Relaxed structures: I41/amd Sn(110) on Pnma BaH2(100)

5 cells of Sn(110) on 2 of BaH2(100), with [1-10] along [010]; the film is strained by +0.0% and −1.7% in the plane and +0.7% along its normal. The learned potential PET-MAD placed the film on the substrate, for up to three pairs of terminations. DFT then relaxed up to 6 Å on each side of the interface, with the rest of the substrate held and the rest of the film rigid, and the same atoms of each slab alone.

The interface (Ba24H48Sn30), relaxed in r2SCAN+rVV10:
102
Lattice="-8.2546 0 0 -4.1273 -7.8268 0 0 0 44.8" pbc="T T F"
H -9.281 -2.493 6.768
H -5.154 -2.493 6.768
H -9.281 -7.21 7.107
H -5.153 -7.21 7.107
Ba -7.216 -0.992 7.7
Ba -3.088 -0.992 7.7
Ba -9.283 -4.789 8.04
Ba -5.155 -4.789 8.04
H -7.222 -3.447 8.686
H -3.095 -3.447 8.686
H -11.348 -6.413 9.344
H -7.22 -6.413 9.344
H -5.159 -1.446 9.821
H -1.032 -1.446 9.821
H -9.285 -4.467 10.623
H -5.157 -4.467 10.623
Ba -9.285 -6.953 11.338
Ba -5.158 -6.953 11.338
Ba -7.22 -3.008 11.256
Ba -3.093 -3.008 11.256
H -7.223 -0.549 12.017
H -3.095 -0.549 12.017
H -7.223 -5.339 12.8
H -3.095 -5.339 12.8
H -9.287 -2.487 13.198
H -5.159 -2.487 13.198
H -9.287 -7.278 13.981
H -5.159 -7.278 13.981
Ba -7.223 -0.893 14.618
Ba -3.095 -0.893 14.618
Ba -9.287 -4.806 14.753
Ba -5.159 -4.806 14.753
H -7.223 -3.365 15.39
H -3.095 -3.365 15.39
H -11.35 -6.401 16.174
H -7.223 -6.401 16.174
H -5.159 -1.426 16.571
H -1.032 -1.426 16.571
H -9.287 -4.462 17.355
H -5.159 -4.462 17.355
Ba -7.223 -3.02 17.991
Ba -3.095 -3.02 17.991
Ba -9.287 -6.934 18.127
Ba -5.159 -6.934 18.127
H -7.223 -0.549 18.763
H -3.095 -0.549 18.763
H -7.223 -5.339 19.547
H -3.095 -5.339 19.547
H -9.287 -2.487 19.944
H -5.159 -2.487 19.944
H -9.287 -7.278 20.728
H -5.159 -7.278 20.728
Ba -9.281 -4.768 21.408
Ba -5.152 -4.775 21.448
Ba -7.235 -0.931 21.383
Ba -3.086 -0.929 21.391
H -7.224 -3.4 22.06
H -3.081 -3.4 22.079
H -11.393 -6.303 22.819
H -7.194 -6.274 22.807
H -5.173 -1.768 23.167
H -1.019 -1.703 23.195
H -9.272 -4.531 23.998
H -5.128 -4.578 24.102
Ba -9.291 -7.084 24.439
H -3.101 -0.643 24.381
H -7.238 -0.634 24.528
Ba -5.186 -7.109 24.599
Ba -7.201 -3.135 24.635
Ba -3.064 -3.125 24.653
H -7.822 -5.581 26.218
H -10.397 -5.402 26.346
Sn -9.051 -5.385 27.615
Sn -5.057 -3.866 27.753
Sn -9.166 -2.298 27.799
Sn -4.87 -0.722 27.798
Sn -4.911 -7.006 28.071
Sn -6.956 -1.681 29.637
Sn -2.931 -3.261 29.739
Sn -6.843 -4.814 29.91
Sn -2.878 -0.125 29.884
Sn -11.127 -6.365 30.037
Sn -9.039 -3.932 31.927
Sn -9.006 -7.128 32.006
Sn -4.928 -2.409 31.973
Sn -0.762 -0.868 31.977
Sn -4.907 -5.546 32.068
Sn -6.965 -6.332 34.031
Sn -2.837 -4.766 34.031
Sn -6.965 -3.201 34.031
Sn -2.837 -1.635 34.031
Sn -6.965 -0.07 34.031
Sn -4.9 -7.123 36.168
Sn -9.027 -5.558 36.168
Sn -4.9 -3.993 36.168
Sn -9.027 -2.427 36.168
Sn -4.9 -0.862 36.168
Sn -11.091 -6.335 38.161
Sn -6.963 -4.77 38.161
Sn -2.836 -3.204 38.161
Sn -6.963 -1.639 38.161
Sn -2.836 -0.074 38.161

The strained slab of I41/amd Sn(110) alone (Sn30), relaxed in r2SCAN+rVV10:
30
Lattice="-8.2546 0 0 -4.1273 -7.8268 0 0 0 24" pbc="T T F"
Sn -8.604 -6.411 6.808
Sn -4.476 -4.846 6.807
Sn -8.604 -3.28 6.807
Sn -4.476 -1.715 6.807
Sn -0.351 -0.149 6.808
Sn -6.726 -5.003 8.75
Sn -6.726 -1.872 8.75
Sn -10.854 -6.568 8.75
Sn -2.599 -3.437 8.75
Sn -2.6 -0.306 8.751
Sn -4.675 -6.268 10.983
Sn -8.802 -4.702 10.983
Sn -4.675 -3.137 10.983
Sn -8.802 -1.571 10.983
Sn -4.675 -0.006 10.984
Sn -6.856 -6.655 13.022
Sn -2.728 -5.09 13.022
Sn -6.856 -3.524 13.022
Sn -2.728 -1.959 13.022
Sn -6.856 -0.394 13.022
Sn -4.791 -7.447 15.16
Sn -8.918 -5.882 15.16
Sn -4.791 -4.316 15.16
Sn -8.918 -2.751 15.16
Sn -4.791 -1.186 15.16
Sn -10.982 -6.659 17.153
Sn -6.854 -5.094 17.153
Sn -2.727 -3.528 17.153
Sn -6.854 -1.963 17.153
Sn -2.727 -0.398 17.153
